Relaxed point defects in Ni5ZrB2O10 (Pnma)

Each is one defect in a periodic cell, named by the atoms that it adds and removes. Nearby atoms may have rearranged, and its site needn't be the most stable one. Unless it was free, the lattice is the bulk crystal's, which may come from another functional.

One O vacancy (B16Ni40O79Zr8), relaxed in r2SCAN+U:
143
Lattice="9.3267 -6.1252 0 18.6535 0 0 0 0 12.3544" pbc="T T T"
Ni 14.027 -4.639 0.036
Ni 18.659 -3.051 -0.001
Ni 13.93 -1.535 0.014
Ni 4.57 -1.466 0.068
O 7.965 -4.591 0.482
O 17.278 -4.59 0.482
O 7.915 -1.528 0.565
O 17.24 -1.522 0.564
O 22.281 -6.1 0.939
O 12.961 -3.112 0.932
O 22.298 -3.096 0.94
Ni 2.315 -1.476 1.387
Ni 11.565 -1.504 1.4
Zr 20.869 -4.556 1.464
Zr 11.516 -4.541 1.482
B 7.27 -4.595 1.667
O 15.208 -4.598 1.748
B 16.587 -4.596 1.666
O 24.549 -4.598 1.75
O 19.605 -6.121 1.776
O 19.59 -3.058 1.779
O 10.263 -3.033 1.779
O 5.839 -1.532 1.759
B 7.22 -1.53 1.777
O 15.163 -1.537 1.76
B 16.544 -1.528 1.777
O 0.996 0 1.764
Ni 4.646 -0.043 2.565
Ni 4.682 -3.027 2.681
Ni 14.013 -3.026 2.672
Ni 14.002 -0.042 2.672
O 7.993 -4.597 2.866
O 17.298 -4.596 2.867
O 7.915 -1.535 2.961
O 17.244 -1.524 2.959
O 3.268 -1.542 3.215
O 12.573 -1.546 3.212
O 12.649 -4.629 3.274
O 21.965 -4.599 3.311
Ni 9.332 -3.016 3.51
Ni 18.667 -3.025 3.5
Ni 9.346 -0.034 3.499
Ni 18.685 -0.05 3.489
O 10.557 -4.595 4.402
O 19.872 -4.597 4.435
O 5.614 -3.065 4.401
O 14.934 -3.059 4.397
B 2.56 -1.536 4.39
O 10.494 -1.532 4.415
B 11.875 -1.537 4.396
O 19.832 -1.529 4.409
O 5.588 -0.004 4.351
O 14.936 -0.009 4.397
B 11.932 -4.613 4.486
B 21.249 -4.598 4.511
Zr 16.196 -4.611 4.706
Zr 25.542 -4.603 4.709
Ni 6.885 -1.528 4.763
Ni 16.226 -1.537 4.77
O 17.609 -6.101 5.236
O 26.953 -6.099 5.231
O 8.289 -3.093 5.242
O 17.612 -3.095 5.233
O 3.249 -1.538 5.609
O 12.57 -1.534 5.61
O 12.622 -4.601 5.669
O 21.945 -4.597 5.696
Ni 9.384 -4.596 6.187
Ni 18.702 -4.594 6.19
Ni 13.988 -3.063 6.176
Ni 23.316 -3.067 6.178
Ni 9.26 -1.531 6.163
Ni 18.594 -1.535 6.156
Ni 4.659 -0.005 6.157
Ni 13.988 -0.002 6.177
O 15.398 -4.601 6.739
O 24.734 -4.599 6.741
O 6.027 -1.528 6.656
O 15.357 -1.534 6.659
O 10.358 -3.039 7.111
O 19.683 -3.036 7.111
O 1.033 -0.026 7.109
O 10.354 -0.03 7.115
Ni 11.755 -4.596 7.577
Ni 21.077 -4.595 7.582
Zr 2.438 -1.533 7.634
Zr 11.76 -1.532 7.639
B 6.724 -1.526 7.842
B 16.054 -1.533 7.843
O 13.041 -6.121 7.947
O 8.154 -4.594 7.939
O 17.472 -4.595 7.937
O 8.099 -1.532 7.917
O 17.43 -1.531 7.917
O 22.365 -6.124 7.956
B 16.092 -4.598 7.955
B 25.427 -4.593 7.957
O 13.038 -3.07 7.956
O 22.366 -3.067 7.959
Ni 9.309 -6.087 8.852
Ni 18.626 -6.086 8.856
Ni 9.305 -3.101 8.852
Ni 18.632 -3.102 8.851
O 6.008 -1.521 9.045
O 15.338 -1.532 9.044
O 15.394 -4.598 9.139
O 24.727 -4.588 9.14
O 10.742 -4.592 9.398
O 20.06 -4.596 9.391
O 10.671 -1.532 9.486
O 20.003 -1.532 9.481
Ni 13.965 -6.086 9.68
Ni 23.298 -6.082 9.678
Ni 13.968 -3.109 9.686
Ni 23.292 -3.092 9.688
O 17.687 -6.121 10.578
O 27.03 -6.12 10.575
B 11.44 -4.598 10.581
O 12.819 -4.607 10.61
B 20.761 -4.591 10.574
O 22.141 -4.59 10.591
O 8.367 -3.058 10.572
O 17.702 -3.065 10.575
O 3.442 -1.515 10.61
O 12.765 -1.534 10.609
B 11.39 -1.532 10.686
B 20.72 -1.525 10.683
Ni 7.088 -4.592 10.95
Zr 7.077 -1.531 10.902
Zr 16.421 -1.534 10.893
Ni 16.406 -4.587 10.956
O 5.685 -3.02 11.43
O 15.019 -3.037 11.421
O 5.674 -0.024 11.446
O 15.022 -0.025 11.417
O 10.748 -4.596 11.798
O 20.066 -4.588 11.787
O 10.694 -1.531 11.87
O 20.03 -1.525 11.868
Ni 23.373 -4.59 12.343
Ni 9.318 -3.054 12.341
Ni 0.012 -0.006 12.349
Ni 18.652 -6.116 12.353
